Relaxed structures from a DFT study of Al on Hf's site in a stack of amorphous HfO2 between W(110) electrodes with 6.2 more O per nm²

They can include metastable forms and reference structures, such as a clean host or a free molecule. Learned potentials proposed many of the starting structures, and made any amorphous part.

A periodic cell (AlHf51O118W80), relaxed in r2SCAN:
250
Lattice="10.3903 0 0 -0.9665 10.9352 0 -1.0394 0.0606 28.8357" pbc="T T T"
W 0.127 2.042 0.04
W 7.884 2.576 0.028
W 5.173 3.39 0.002
W 7.694 5.389 0.023
W 7.147 10.834 0.015
W 2.532 4.065 0.059
W -0.107 4.815 0.317
W 0.868 8.535 2.138
W 5.951 9.883 2.146
W 3.272 10.592 2.131
W 1.585 0.325 2.18
W 9.333 0.999 2.23
W 6.655 1.683 2.224
W 4.006 2.37 2.165
W 1.365 3.026 2.247
W 6.446 4.406 2.224
W 3.779 5.098 2.222
W 8.822 6.515 2.235
W 6.192 7.153 2.172
W 3.542 7.863 2.166
W 8.6 9.2 2.171
W 9.078 3.716 2.284
W 1.125 5.82 2.264
W 5.44 0.675 4.414
W 4.976 6.153 4.432
W 7.394 8.196 4.44
W 4.718 8.89 4.405
W 2.063 9.562 4.435
W -0.589 10.238 4.444
W 2.784 1.344 4.45
W 0.131 2.029 4.498
W 7.868 2.715 4.477
W 5.201 3.409 4.453
W 2.55 4.087 4.455
W -0.119 4.765 4.475
W 7.621 5.452 4.469
W 2.32 6.836 4.451
W -0.355 7.508 4.459
W 7.145 10.919 4.452
W 3.534 7.855 6.645
W 5.941 9.86 6.638
W 9.337 0.981 6.742
W 6.663 1.688 6.654
W 3.982 2.377 6.67
W 1.339 3.054 6.743
W 6.423 4.403 6.7
W 3.782 5.089 6.688
W 1.066 5.784 6.667
W 6.184 7.146 6.671
W 0.847 8.554 6.652
W 8.585 9.176 6.713
W 3.265 10.569 6.686
W 1.583 0.305 6.767
W 9.08 3.747 6.775
W 8.836 6.454 6.771
W 2.248 6.851 8.619
W 5.5 0.68 8.715
W 7.116 10.895 8.847
W 7.931 2.666 8.904
W 5.311 3.293 8.938
W 2.562 4.141 8.867
W 4.985 6.111 8.857
W -0.252 7.388 8.924
W 7.356 8.108 8.946
W 4.792 8.75 8.907
W -0.513 10.108 8.908
W 3.027 1.435 9.043
W 0.33 2.058 9.036
W 2.102 9.637 8.975
W 7.543 5.413 9.059
W -0.022 4.666 9.224
O 3.284 5.829 10.137
O 5.369 10.358 10.177
O 7.922 9.633 10.254
O 0.639 0.567 10.397
O 3.598 3.16 10.351
O 8.27 4.036 10.425
O 5.753 4.809 10.412
O 8.288 1.299 10.507
O 7.909 6.864 10.525
O 3.362 8.686 10.509
O 3.127 0.127 10.805
O 0.331 3.217 10.772
O 0.084 6.257 10.776
Hf 1.737 7.562 11.411
Hf 6.799 2.805 11.578
O -0.029 8.607 11.744
Hf 4.07 4.87 11.873
Hf 3.858 10.376 11.856
Hf 6.968 10.562 11.912
Hf 0.502 10.559 12.032
O 6.218 0.949 12.113
Hf 9.048 7.159 12.208
O 5.422 9.19 12.496
O 9.844 0.169 12.552
Hf -0.077 2.385 12.563
O 2.57 6.184 12.6
O 2.299 9.162 12.738
O 1.743 1.5 12.915
O 8.28 2.525 12.901
O 5.492 3.617 12.862
O 7.884 8.796 12.892
O 2.987 3.822 13.249
O 5.133 6.083 13.207
O 0.058 6.48 13.551
O 4.172 0.316 13.708
O 7.818 6.377 13.702
O -0.019 4 13.777
Hf 6.161 7.779 13.78
O 0.253 9.85 14.122
O 7.72 0.098 14.227
Hf 1.674 5.181 14.188
Hf 3.211 2.042 14.293
O -0.394 1.435 14.603
Hf 8.704 10.173 14.553
Hf 5.435 4.699 14.776
Hf 2.179 9.715 14.763
Hf 8.057 2.135 14.941
O 7.339 4.042 14.935
O 4.551 8.62 14.946
Hf 9.145 5.477 14.986
O 7.181 8.805 15.315
O 4.702 2.885 15.478
O 1.939 3.202 15.543
O 3.478 5.45 15.494
O 2.332 0.683 15.676
O 5.842 6.566 15.807
O 2.181 7.914 15.78
Hf 5.561 10.202 15.845
O 0.659 5.538 15.921
O -1.071 7.458 16.009
O 6.732 1.293 16.245
O 3.496 10.368 16.329
Hf 0.589 1.81 16.399
O 9.207 2.912 16.442
O -1.523 10.814 16.484
Hf 3.941 7.295 16.623
O 8.216 5.427 16.896
Hf 7.451 7.408 16.963
Hf 2.816 4.224 17.239
Hf 0.673 7.322 17.173
O 0.712 9.475 17.346
Hf 5.473 2.365 17.496
O 6.153 9.171 17.457
O 4.971 4.418 17.563
Hf 3.077 0.061 17.678
O 2.588 6.236 17.73
O 3.404 2.119 17.805
O 0.808 3.337 17.844
Hf 9.211 4.145 18.133
O 1.091 0.918 18.306
O -0.008 5.77 18.44
Hf -1.064 10.132 18.421
O 5.467 0.499 18.511
O 7.363 2.955 18.454
O 8.673 8.164 18.523
O 4.024 8.452 18.548
O 6.52 6.681 18.702
O 8.433 0.06 18.913
O 1.244 7.803 19.17
O 2.495 4.261 19.291
Hf 6.188 4.703 19.377
Hf 5.724 9.835 19.377
Al 8.04 1.673 19.583
O 5.225 2.913 19.621
O 2.197 10.698 19.638
O 8.182 5.094 19.741
Hf 1.406 2.543 19.757
O -0.827 2.562 19.857
Hf 1.315 5.811 19.96
Hf 2.74 8.6 20.121
Hf 8.045 7.101 20.19
Hf 4.667 1.179 20.368
O -0.671 9.912 20.356
O 6.898 0.94 20.735
O 6.621 8.59 20.769
O 4.237 9.958 20.845
O 3.031 2.238 20.98
O 2.841 6.664 21.028
O -0.4 6.784 20.98
O 0.789 4.121 21.12
O 5.918 5.339 21.199
O 0.809 1.457 21.619
O 7.689 3.192 21.8
O 1.812 9.225 21.874
Hf 0.124 10.309 22.043
Hf -0.685 3.071 22.125
O 4.892 1.166 22.429
O 7.749 6.963 22.416
Hf 6.875 1.527 22.847
O 4.114 8.159 22.781
Hf 2.371 2.345 22.944
Hf 7.013 4.922 22.887
Hf 6.108 8.212 22.867
Hf 3.498 10.115 22.861
Hf 3.323 6.228 23.004
Hf -0.546 6.82 22.97
O 8.899 1.33 23.117
O -1.217 4.882 23.095
O 2.663 0.297 23.237
O -0.883 8.971 23.181
O 5.727 10.219 23.263
O 2.993 4.26 23.446
O 1.418 6.788 23.501
O 5.398 6.199 23.576
O 6.172 3.28 23.739
O 0.548 2.689 23.821
O 3.665 10.25 24.894
O 0.794 0.197 24.998
Hf -0.801 1.457 25.009
O 2.994 2.137 24.979
O 6.183 8.253 24.965
O 6.844 1.248 25.064
O -0.83 7.082 25.058
O 7.253 5.346 25.159
O 3.339 6.418 25.206
O 1.114 9.042 25.185
O 7.831 10.472 25.204
Hf -0.962 9.22 25.278
Hf 2.804 0.096 25.368
O 8.691 3.201 25.461
O 0.956 5.004 25.545
Hf 2.815 4.086 25.622
Hf 5.783 10.212 25.591
Hf 1.43 7.074 25.695
Hf 6.514 3.194 25.76
O 4.815 4.4 25.783
Hf 5.474 6.395 25.765
Hf -1.145 5.113 26.126
O 0.078 6.662 27.277
O 2.831 0.205 27.382
O -0.03 1.029 27.393
O 2.484 3.036 27.449
O 7.295 4.14 27.413
O 4.779 7.652 27.36
O 2.135 8.276 27.445
O -0.625 9.144 27.375
O 4.611 10.444 27.401
O 5.266 2.333 27.453
O 7.03 9.696 27.461
O -0.279 3.827 27.629
W 4.464 0.653 28.742
W 1.732 1.344 28.73
W -1.237 7.516 28.735
W 6.491 8.046 28.723
W 3.755 8.84 28.706
W 1.101 9.547 28.732
W -1.638 10.351 28.721
W 4.127 6.09 28.827
W 1.473 6.762 28.817

A periodic cell (AlHf51O118W80), relaxed in r2SCAN:
250
Lattice="10.3903 0 0 -0.9665 10.9352 0 -1.0394 0.0606 28.8357" pbc="T T T"
W 0.112 2.051 0.042
W 7.868 2.584 0.027
W 5.159 3.396 0.004
W 7.68 5.397 0.019
W 7.132 10.841 0.016
W 2.517 4.073 0.062
W -0.12 4.824 0.32
W 0.855 8.542 2.142
W 5.938 9.89 2.149
W 3.259 10.599 2.135
W 1.572 0.331 2.182
W 9.32 1.006 2.23
W 6.642 1.689 2.225
W 3.993 2.376 2.168
W 1.352 3.032 2.249
W 6.434 4.412 2.224
W 3.766 5.104 2.225
W 8.809 6.522 2.236
W 6.18 7.159 2.173
W 3.529 7.869 2.169
W 8.587 9.207 2.173
W 9.065 3.723 2.284
W 1.113 5.826 2.268
W 5.429 0.681 4.415
W 4.964 6.158 4.432
W 7.383 8.201 4.44
W 4.707 8.895 4.405
W 2.052 9.568 4.438
W -0.6 10.243 4.444
W 2.772 1.349 4.453
W 0.12 2.034 4.497
W 7.856 2.72 4.475
W 5.19 3.414 4.454
W 2.538 4.092 4.457
W -0.13 4.77 4.475
W 7.609 5.457 4.468
W 2.308 6.841 4.452
W -0.366 7.513 4.46
W 7.134 10.925 4.452
W 3.523 7.859 6.646
W 5.932 9.865 6.635
W 9.329 0.984 6.739
W 6.653 1.692 6.654
W 3.973 2.381 6.674
W 1.329 3.057 6.744
W 6.414 4.408 6.699
W 3.771 5.091 6.688
W 1.053 5.785 6.668
W 6.173 7.15 6.667
W 0.836 8.557 6.656
W 8.577 9.179 6.711
W 3.256 10.572 6.687
W 1.575 0.308 6.769
W 9.07 3.751 6.769
W 8.828 6.457 6.77
W 2.236 6.85 8.617
W 5.494 0.684 8.716
W 7.114 10.899 8.843
W 7.933 2.67 8.897
W 5.308 3.296 8.941
W 2.557 4.14 8.867
W 4.977 6.118 8.852
W -0.266 7.384 8.931
W 7.35 8.114 8.934
W 4.788 8.756 8.903
W -0.517 10.11 8.909
W 3.023 1.432 9.046
W 0.321 2.055 9.033
W 2.099 9.635 8.979
W 7.537 5.414 9.052
W -0.043 4.656 9.227
O 3.275 5.834 10.139
O 7.931 9.636 10.242
O 5.368 10.361 10.174
O 0.663 0.573 10.395
O 3.6 3.166 10.353
O 8.293 4.05 10.414
O 5.763 4.832 10.397
O 8.298 1.296 10.501
O 7.951 6.877 10.497
O 3.371 8.68 10.506
O 3.151 0.117 10.804
O 0.343 3.212 10.771
O 0.104 6.234 10.775
Hf 1.763 7.541 11.41
Hf 6.822 2.781 11.572
O -0.005 8.582 11.742
Hf 4.086 4.856 11.861
Hf 3.877 10.357 11.864
Hf 6.986 10.547 11.912
Hf 0.519 10.537 12.021
O 6.237 0.934 12.12
Hf 9.074 7.138 12.203
O 9.866 0.145 12.54
O 5.447 9.17 12.48
Hf -0.052 2.363 12.558
O 2.594 6.166 12.604
O 2.319 9.144 12.735
O 5.517 3.608 12.84
O 1.768 1.476 12.91
O 8.306 2.504 12.891
O 7.906 8.773 12.882
O 3.018 3.801 13.247
O 5.157 6.066 13.193
O 0.083 6.462 13.553
O 4.2 0.292 13.72
O 7.845 6.356 13.695
O 0.005 3.978 13.774
Hf 6.184 7.755 13.771
O 0.273 9.826 14.115
O 7.742 0.071 14.209
Hf 1.706 5.157 14.187
Hf 3.225 2.019 14.294
Hf 8.725 10.148 14.548
O -0.376 1.404 14.593
Hf 5.452 4.676 14.761
Hf 2.198 9.693 14.761
Hf 8.069 2.108 14.928
O 7.358 4.016 14.917
O 4.562 8.604 14.916
Hf 9.173 5.455 14.973
O 7.204 8.782 15.311
O 4.733 2.849 15.454
O 1.963 3.176 15.542
O 3.502 5.432 15.485
O 2.345 0.653 15.676
O 5.864 6.546 15.78
O 2.215 7.898 15.781
Hf 5.566 10.176 15.817
O 0.692 5.509 15.921
O -1.034 7.445 16.036
O 6.736 1.261 16.227
O 3.506 10.337 16.348
Hf 0.602 1.772 16.393
O 9.218 2.871 16.428
O -1.509 10.783 16.481
Hf 3.988 7.284 16.618
O 8.238 5.403 16.866
Hf 7.475 7.384 16.965
Hf 2.808 4.22 17.248
Hf 0.719 7.296 17.173
O 6.104 9.117 17.425
O 0.713 9.44 17.366
Hf 5.47 2.333 17.469
O 4.984 4.38 17.535
O 2.645 6.24 17.718
Hf 2.099 10.968 17.686
O 3.411 2.101 17.811
O 0.823 3.302 17.827
Hf 9.237 4.12 18.099
O 1.085 0.888 18.303
O 7.35 2.92 18.422
O 0.042 5.733 18.417
Hf -1.085 10.081 18.43
O 5.484 0.501 18.528
O 6.468 6.632 18.639
O 8.587 8.141 18.586
O 4.03 8.467 18.601
O 7.439 10.95 18.9
O 1.244 7.778 19.191
O 2.457 4.264 19.293
Hf 6.223 4.666 19.317
Hf 5.679 9.788 19.353
Al 8.037 1.638 19.554
O 8.217 5.054 19.637
O 2.198 10.694 19.643
O 5.215 2.945 19.655
O -0.837 2.54 19.838
Hf 1.389 2.522 19.752
Hf 1.27 5.802 19.999
Hf 2.725 8.593 20.155
Hf 7.912 7.008 20.254
Hf 4.665 1.188 20.369
O -0.651 9.947 20.352
O 6.9 0.983 20.753
O 6.555 8.567 20.78
O 4.225 9.977 20.859
O 3.01 2.229 20.976
O -0.474 6.749 20.983
O 0.776 4.107 21.141
O 6.192 5.549 21.108
O 2.822 6.647 21.051
O 0.785 1.474 21.633
O 7.682 3.247 21.821
O 1.793 9.239 21.889
Hf -0.7 3.083 22.139
Hf 0.113 10.336 22.051
O 4.88 1.19 22.43
O 7.751 7.031 22.508
Hf 6.859 1.561 22.839
O 4.073 8.18 22.795
Hf 2.348 2.37 22.943
Hf 7.036 4.961 22.927
Hf 6.069 8.231 22.871
Hf 3.481 10.143 22.868
Hf 3.284 6.257 23.035
Hf -0.565 6.865 22.976
O 8.878 1.345 23.121
O -1.222 4.913 23.128
O 2.649 0.323 23.239
O -0.881 9.003 23.193
O 5.704 10.236 23.272
O 2.965 4.282 23.449
O 5.368 6.197 23.545
O 1.392 6.826 23.523
O 6.151 3.313 23.735
O 0.525 2.706 23.832
O 3.645 10.282 24.901
O 0.774 0.221 25
Hf -0.829 1.471 25.016
O 2.972 2.16 24.978
O 6.13 8.263 24.974
O 6.828 1.269 25.062
O -0.845 7.108 25.072
O 7.233 5.372 25.162
O 3.317 6.436 25.223
O 1.099 9.068 25.203
O 7.809 10.483 25.208
Hf -0.977 9.242 25.288
Hf 2.783 0.122 25.372
O 8.667 3.22 25.455
O 0.936 5.024 25.55
Hf 2.792 4.102 25.631
Hf 5.76 10.23 25.591
Hf 1.406 7.098 25.711
Hf 6.488 3.207 25.758
O 4.793 4.415 25.782
Hf 5.449 6.41 25.775
Hf -1.158 5.127 26.124
O 0.059 6.671 27.288
O 2.818 0.215 27.387
O -0.048 1.037 27.395
O 7.276 4.146 27.41
O 4.759 7.66 27.37
O -0.638 9.154 27.382
O 4.595 10.452 27.405
O 5.249 2.342 27.452
O 2.467 3.044 27.451
O 2.118 8.284 27.454
O 7.016 9.702 27.463
O -0.296 3.839 27.627
W 4.449 0.661 28.746
W 1.716 1.353 28.733
W -1.252 7.526 28.742
W 6.476 8.054 28.724
W 3.739 8.85 28.713
W 1.086 9.557 28.738
W -1.655 10.359 28.725
W 4.113 6.098 28.83
W 1.458 6.768 28.824

A periodic cell (AlHf51O118W80), relaxed in r2SCAN:
250
Lattice="10.3903 0 0 -0.9665 10.9352 0 -1.0394 0.0606 28.8357" pbc="T T T"
W 0.1 2.055 0.04
W 7.857 2.586 0.021
W 5.146 3.395 0.003
W 7.67 5.396 0.013
W 7.119 10.841 0.016
W 2.503 4.074 0.06
W -0.129 4.829 0.322
W 0.845 8.544 2.144
W 5.928 9.89 2.149
W 3.248 10.601 2.136
W 1.561 0.333 2.183
W 9.309 1.007 2.228
W 6.632 1.69 2.224
W 3.982 2.377 2.166
W 1.341 3.034 2.249
W 6.423 4.412 2.222
W 3.755 5.104 2.224
W 8.799 6.523 2.235
W 6.17 7.159 2.172
W 3.518 7.869 2.17
W 8.577 9.209 2.172
W 9.055 3.724 2.281
W 1.104 5.827 2.27
W 5.419 0.683 4.414
W 4.955 6.158 4.431
W 7.375 8.201 4.438
W 4.698 8.897 4.404
W 2.044 9.569 4.439
W -0.609 10.244 4.444
W 2.764 1.35 4.455
W 0.112 2.034 4.496
W 7.848 2.721 4.473
W 5.181 3.414 4.453
W 2.53 4.092 4.458
W -0.138 4.771 4.474
W 7.6 5.457 4.465
W 2.3 6.841 4.454
W -0.374 7.514 4.46
W 7.126 10.926 4.45
W 3.516 7.859 6.646
W 5.924 9.867 6.63
W 9.323 0.983 6.737
W 6.645 1.693 6.654
W 3.965 2.381 6.677
W 1.321 3.056 6.747
W 6.407 4.409 6.698
W 3.764 5.091 6.687
W 1.046 5.784 6.67
W 6.166 7.152 6.663
W 0.828 8.555 6.659
W 8.572 9.179 6.71
W 3.25 10.572 6.688
W 1.569 0.308 6.771
W 9.064 3.751 6.764
W 8.822 6.457 6.768
W 2.229 6.85 8.615
W 5.489 0.687 8.714
W 4.975 6.122 8.847
W 7.113 10.899 8.839
W 7.932 2.673 8.891
W 5.307 3.297 8.945
W 2.556 4.137 8.868
W -0.277 7.38 8.936
W 7.348 8.121 8.923
W 4.788 8.761 8.902
W -0.517 10.107 8.913
W 0.314 2.054 9.036
W 7.537 5.414 9.044
W 2.105 9.628 8.978
W 3.017 1.428 9.053
W -0.052 4.647 9.233
O 3.272 5.835 10.137
O 7.944 9.64 10.235
O 5.369 10.368 10.168
O 0.709 0.575 10.39
O 3.598 3.168 10.363
O 8.306 4.059 10.408
O 5.772 4.849 10.384
O 8.317 1.293 10.488
O 8.005 6.893 10.464
O 3.386 8.678 10.51
O 3.188 0.112 10.807
O 0.342 3.199 10.781
O 0.131 6.223 10.772
Hf 1.792 7.534 11.413
Hf 6.86 2.769 11.573
O 0.026 8.586 11.733
Hf 4.102 4.84 11.847
Hf 3.904 10.346 11.883
Hf 7.014 10.551 11.913
Hf 0.556 10.539 12.029
O 6.264 0.926 12.125
Hf 9.111 7.137 12.194
O 9.901 0.141 12.532
O 5.486 9.158 12.459
Hf -0.015 2.357 12.581
O 2.623 6.153 12.6
O 2.342 9.139 12.74
O 5.545 3.596 12.819
O 1.809 1.476 12.932
O 8.342 2.485 12.892
O 7.941 8.771 12.88
O 5.186 6.056 13.165
O 3.077 3.802 13.291
O 0.12 6.463 13.538
O 4.234 0.281 13.742
O 7.878 6.35 13.669
O 0.055 3.972 13.784
Hf 6.211 7.737 13.755
O 0.299 9.834 14.112
O 7.768 0.053 14.196
Hf 1.757 5.168 14.202
Hf 3.264 2.01 14.334
Hf 8.746 10.118 14.534
O -0.363 1.368 14.613
Hf 5.471 4.666 14.73
Hf 2.213 9.672 14.777
Hf 8.072 2.093 14.939
O 7.382 4.011 14.884
Hf 9.208 5.442 14.946
O 4.577 8.576 14.871
O 7.217 8.773 15.306
O 4.78 2.852 15.487
O 3.531 5.438 15.495
O 1.991 3.163 15.585
O 2.39 0.649 15.709
O 2.241 7.865 15.748
O 5.899 6.513 15.762
Hf 5.57 10.143 15.791
O 0.713 5.512 15.911
O -0.996 7.512 16.009
O 6.75 1.213 16.237
O 3.525 10.277 16.348
Hf 0.622 1.776 16.411
O 9.239 2.857 16.4
O -1.474 10.719 16.491
Hf 4.024 7.296 16.617
O 8.318 5.448 16.811
Hf 7.507 7.367 16.95
Hf 0.737 7.277 17.156
Hf 2.801 4.245 17.293
O 0.779 9.426 17.326
O 5.975 8.975 17.368
Hf 5.538 2.335 17.505
Hf 3.128 0.05 17.704
O 4.836 4.392 17.652
O 2.633 6.276 17.725
O 3.408 2.1 17.906
O 0.764 3.275 17.874
O 7.214 3.292 18.068
Hf 9.15 4.082 18.1
O 1.093 0.858 18.289
Hf -1.007 10.01 18.325
O 0.019 5.725 18.392
O 5.398 0.451 18.529
O 6.491 6.61 18.62
O 8.623 8.115 18.607
O 3.976 8.457 18.632
O 7.403 10.721 18.731
O 1.172 7.823 19.217
O 2.414 4.283 19.318
Hf 6.194 4.651 19.296
Hf 5.628 9.741 19.311
O 5.379 2.841 19.715
O 8.224 5.022 19.673
O 2.079 10.687 19.683
Hf 1.38 2.523 19.76
O -0.817 2.346 19.944
Hf 1.195 5.811 19.988
Al 8.786 0.76 20.143
Hf 2.7 8.558 20.183
Hf 7.865 6.966 20.27
Hf 4.6 1.168 20.362
O -1.143 10.464 20.423
O 6.487 8.522 20.769
O 4.171 9.998 20.844
O 7.205 0.697 20.896
O 3.028 2.275 20.988
O -0.514 6.797 20.99
O 0.697 4.128 21.104
O 6.234 5.555 21.123
O 2.771 6.63 21.052
O 0.848 1.533 21.718
O 7.698 3.238 21.91
O 1.708 9.244 21.867
Hf 0.1 10.394 22.034
Hf -0.695 3.121 22.198
O 4.925 1.175 22.391
O 7.734 7.057 22.542
Hf 6.9 1.528 22.845
O 4.025 8.185 22.751
Hf 7.02 4.952 22.949
Hf 6.036 8.21 22.865
Hf 3.475 10.146 22.866
Hf 2.363 2.384 22.973
Hf 3.251 6.262 23.038
Hf -0.587 6.902 22.983
O 8.933 1.317 23.128
O 2.643 0.317 23.228
O -1.223 4.954 23.155
O -0.874 9.064 23.169
O 5.678 10.204 23.303
O 2.94 4.297 23.46
O 5.332 6.205 23.541
O 1.37 6.844 23.531
O 6.105 3.308 23.741
O 0.538 2.742 23.888
O 3.636 10.293 24.898
O 0.78 0.238 24.998
O 2.993 2.159 24.986
O 6.1 8.254 24.982
O 6.843 1.264 25.052
Hf -0.827 1.479 25.05
O -0.866 7.144 25.074
O 7.206 5.379 25.164
O 3.295 6.444 25.228
O 1.099 9.079 25.204
O 7.807 10.485 25.219
Hf -0.975 9.263 25.289
Hf 2.784 0.126 25.385
O 8.645 3.233 25.433
Hf 2.767 4.111 25.645
O 0.913 5.042 25.553
Hf 5.756 10.22 25.593
Hf 6.46 3.203 25.746
Hf 1.388 7.108 25.719
O 4.765 4.419 25.791
Hf 5.425 6.412 25.783
Hf -1.18 5.133 26.119
O 0.038 6.676 27.29
O 2.806 0.214 27.392
O -0.068 1.046 27.379
O 5.233 2.337 27.448
O 2.447 3.04 27.449
O 7.256 4.143 27.4
O 4.74 7.662 27.375
O -0.65 9.162 27.379
O 4.583 10.453 27.403
O 2.103 8.287 27.457
O 7.002 9.7 27.466
O -0.318 3.843 27.62
W 4.441 0.663 28.748
W 1.7 1.355 28.733
W -1.266 7.529 28.746
W 6.463 8.053 28.727
W 3.724 8.851 28.717
W 1.071 9.559 28.743
W -1.665 10.365 28.725
W 4.101 6.097 28.832
W 1.443 6.769 28.826

A periodic cell (AlHf51O118W80), relaxed in HSE06:
250
Lattice="10.3903 0 0 -0.9665 10.9352 0 -1.0394 0.0606 28.8357" pbc="T T T"
W 7.849 2.591 0.036
W 5.141 3.393 0.03
W 7.677 5.401 0.023
W 5.14 6.052 0.006
W 2.488 6.726 0.001
W 7.118 10.841 0.029
W 0.112 2.059 0.074
W 2.506 4.081 0.084
W -0.121 4.84 0.35
W 3.251 10.607 2.144
W 1.566 0.338 2.198
W 9.311 1.017 2.236
W 6.636 1.697 2.238
W 3.985 2.383 2.182
W 6.426 4.42 2.228
W 3.753 5.111 2.236
W 8.798 6.534 2.241
W 6.172 7.162 2.179
W 3.52 7.876 2.176
W 0.849 8.549 2.153
W 8.578 9.216 2.188
W 5.931 9.896 2.154
W 1.345 3.038 2.262
W 9.055 3.731 2.291
W 1.103 5.834 2.283
W 5.418 0.693 4.418
W 4.955 6.171 4.431
W 7.375 8.211 4.438
W 4.696 8.908 4.408
W 2.042 9.578 4.45
W -0.609 10.253 4.447
W 2.764 1.357 4.463
W 0.11 2.042 4.501
W 7.846 2.729 4.475
W 5.179 3.425 4.46
W 2.531 4.102 4.461
W -0.141 4.781 4.475
W 7.597 5.465 4.463
W 2.3 6.852 4.462
W -0.375 7.524 4.465
W 7.124 10.934 4.458
W 3.508 7.869 6.644
W 5.915 9.88 6.621
W 9.318 0.989 6.729
W 6.637 1.706 6.655
W 3.963 2.392 6.679
W 1.317 3.064 6.746
W 6.405 4.423 6.689
W 3.761 5.099 6.687
W 1.041 5.797 6.667
W 6.158 7.166 6.656
W 0.819 8.566 6.664
W 8.568 9.188 6.708
W 3.248 10.581 6.696
W 1.56 0.314 6.775
W 9.059 3.757 6.757
W 8.825 6.467 6.764
W 2.218 6.859 8.599
W 5.491 0.7 8.713
W 2.565 4.16 8.846
W 4.97 6.138 8.83
W 7.101 10.92 8.835
W 7.928 2.693 8.876
W -0.311 7.378 8.944
W 7.339 8.15 8.886
W 4.777 8.791 8.895
W -0.525 10.124 8.914
W 3.025 1.455 9.044
W 0.302 2.061 9.041
W 5.299 3.323 8.95
W 7.523 5.425 9.019
W 2.095 9.648 8.991
W -0.049 4.641 9.226
O 3.265 5.859 10.124
O 7.943 9.653 10.203
O 5.391 10.373 10.156
O 3.602 3.186 10.337
O 0.673 0.587 10.39
O 8.307 4.079 10.373
O 5.779 4.898 10.353
O 8.124 6.938 10.356
O 8.316 1.303 10.465
O 3.394 8.697 10.492
O 3.153 0.122 10.786
O 0.324 3.2 10.76
O 0.147 6.206 10.76
Hf 1.798 7.533 11.385
Hf 6.852 2.748 11.55
Hf 4.098 4.856 11.827
O 0.035 8.545 11.777
Hf 3.892 10.366 11.839
Hf 7.005 10.523 11.898
Hf 0.533 10.517 11.992
O 6.277 0.915 12.122
Hf 9.114 7.113 12.187
O 9.881 0.125 12.53
O 5.463 9.174 12.471
Hf -0.031 2.339 12.552
O 2.599 6.143 12.59
O 2.349 9.144 12.711
O 5.554 3.622 12.783
O 1.788 1.46 12.898
O 8.333 2.486 12.877
O 7.918 8.75 12.854
O 5.169 6.067 13.168
O 3.071 3.796 13.252
O 0.086 6.429 13.548
O 4.209 0.29 13.701
O 7.862 6.342 13.66
O 0.037 3.954 13.766
Hf 6.204 7.748 13.757
O 0.296 9.818 14.099
O 7.769 0.054 14.21
Hf 1.725 5.133 14.177
Hf 3.233 2.008 14.292
Hf 8.747 10.139 14.54
O -0.361 1.388 14.584
Hf 5.467 4.662 14.715
Hf 2.221 9.686 14.735
Hf 8.084 2.093 14.915
O 7.373 4.001 14.888
O 4.583 8.595 14.904
Hf 9.185 5.446 14.959
O 7.225 8.769 15.301
O 4.76 2.841 15.428
O 1.985 3.165 15.544
O 3.527 5.421 15.473
O 2.355 0.637 15.671
O 5.884 6.528 15.751
O 2.23 7.898 15.771
Hf 5.583 10.161 15.81
O 0.707 5.497 15.904
O -1.023 7.42 16.039
O 6.747 1.247 16.212
O 3.517 10.329 16.334
Hf 0.612 1.757 16.388
O 9.228 2.851 16.417
O -1.491 10.774 16.476
Hf 4.003 7.258 16.581
O 8.248 5.383 16.849
Hf 7.487 7.363 16.963
Hf 0.743 7.272 17.167
Hf 2.816 4.208 17.255
O 6.098 9.086 17.41
O 0.712 9.416 17.38
Hf 5.479 2.315 17.459
O 4.983 4.354 17.544
O 2.667 6.231 17.688
Hf 2.098 10.946 17.671
O 3.428 2.079 17.797
O 0.827 3.278 17.824
Hf 9.242 4.106 18.085
O 1.097 0.873 18.296
O 7.354 2.907 18.415
O 0.058 5.712 18.41
Hf -1.083 10.065 18.431
O 5.511 0.492 18.531
O 6.473 6.607 18.631
O 8.564 8.136 18.592
O 4.043 8.462 18.626
O 7.434 10.931 18.903
O 1.264 7.745 19.19
O 2.438 4.26 19.292
Hf 6.234 4.644 19.308
Hf 5.671 9.754 19.344
Al 8.03 1.618 19.548
O 8.226 5.04 19.613
O 2.22 10.675 19.623
O 5.221 2.931 19.653
O -0.844 2.524 19.838
Hf 1.382 2.512 19.756
Hf 1.25 5.795 20.019
Hf 2.728 8.588 20.161
Hf 7.892 6.986 20.264
Hf 4.67 1.173 20.362
O -0.642 9.942 20.35
O 6.899 0.994 20.763
O 6.542 8.545 20.79
O 4.23 9.971 20.868
O 3.002 2.205 20.978
O -0.487 6.735 21.001
O 0.776 4.084 21.149
O 6.245 5.558 21.097
O 2.798 6.638 21.078
O 0.777 1.467 21.638
O 7.671 3.251 21.833
O 1.8 9.262 21.886
Hf -0.714 3.078 22.134
Hf 0.111 10.336 22.05
O 4.873 1.182 22.427
O 7.746 7.043 22.536
Hf 6.846 1.565 22.837
O 4.054 8.182 22.812
Hf 7.035 4.963 22.94
Hf 6.051 8.223 22.888
Hf 3.474 10.148 22.883
Hf 2.326 2.377 22.951
Hf -0.578 6.871 22.997
O 8.862 1.344 23.115
O -1.234 4.916 23.119
Hf 3.267 6.261 23.062
O -0.867 9.013 23.218
O 2.628 0.327 23.264
O 5.686 10.229 23.294
O 2.938 4.286 23.47
O 5.36 6.198 23.543
O 1.381 6.838 23.554
O 6.153 3.311 23.743
O 0.497 2.698 23.826
O 3.63 10.313 24.915
O 0.749 0.236 25.05
Hf -0.866 1.471 25.001
O 2.936 2.173 24.991
O 6.09 8.261 24.993
O 6.846 1.273 25.067
O -0.848 7.114 25.091
O 7.223 5.365 25.181
O 3.309 6.427 25.243
O 1.09 9.081 25.237
O 7.796 10.47 25.216
Hf -0.977 9.25 25.318
Hf 2.761 0.137 25.39
O 8.665 3.225 25.475
O 0.923 5.033 25.581
Hf 5.748 10.232 25.597
Hf 2.782 4.111 25.661
Hf 1.396 7.1 25.733
Hf 6.486 3.208 25.766
O 4.787 4.404 25.78
Hf 5.44 6.398 25.807
Hf -1.169 5.132 26.167
O 0.053 6.7 27.306
O 2.809 0.218 27.415
O 7.237 4.132 27.424
O 4.751 7.661 27.401
O -0.637 9.167 27.422
O 4.585 10.445 27.426
O -0.028 1.022 27.474
O 5.219 2.329 27.49
O 2.457 3.046 27.483
O 2.115 8.297 27.482
O 7.018 9.712 27.493
O -0.315 3.843 27.659
W 6.463 8.062 28.735
W 3.735 8.855 28.724
W 4.442 0.666 28.751
W 1.718 1.368 28.753
W -1.253 7.536 28.762
W 1.093 9.574 28.751
W -1.67 10.364 28.751
